Tetragonal Rb5Cd2As3 from first principles

Rb5Cd2As3 was built from Cs5Cd2As3 (I4/mmm; itself a randomly generated crystal) by replacing Cs by Rb.

Method
r2SCAN: meta-GGA DFT (VASP), gave the structure
PBEsol: plane-wave DFT (VASP), relaxed for itself
PET-OMat-S: machine-learned potential, relaxed for itself

Computing times, on virtual CPUs of a shared AMD EPYC server
Method | k-points | One run
r2SCAN (VASP) | 5×5×5 | 4.1 min on 2 CPUs
PBEsol (VASP) | 5×5×5 | 3.9 min on 1 CPU
MS2 (VASP) | 5×5×5 | 8.8 min on 1 CPU
HSE06 (VASP) | 3×3×3 | 12 min on 8 CPUs
PET-OMat-S | n/a | under 1 s on 1 CPU
One run is the wall time to compute the 10-atom cell from scratch, at fixed geometry with those k-points, plus any analysis of its bands, orbitals and charges, which differs between methods.

Structure
{"space_group": "I4/mmm (No. 139)", "abc_angstrom": [5.157, 5.157, 24.918], "angles": [90, 90, 90], "sites": [["As", "2a", 0, 0, 0], ["As", "4e", 0, 0, 0.3032], ["Cd", "4d", 0, 0.5, 0.25], ["Rb", "2b", 0, 0, 0.5], ["Rb", "8g", 0, 0.5, 0.1035]]}

Stability
At 0 K, PET-OMat-S finds no imaginary vibration in a supercell of 40 atoms.

Properties
Property | r2SCAN | PBEsol | PET-OMat-S
Formation energy (eV/atom) | −0.311 | −0.173 | −0.174
Volume per atom (Å³) | 33.13 | 32.22 | 34.81
Bulk modulus (GPa) | n/a | n/a | 18

It has no band gap in r2SCAN.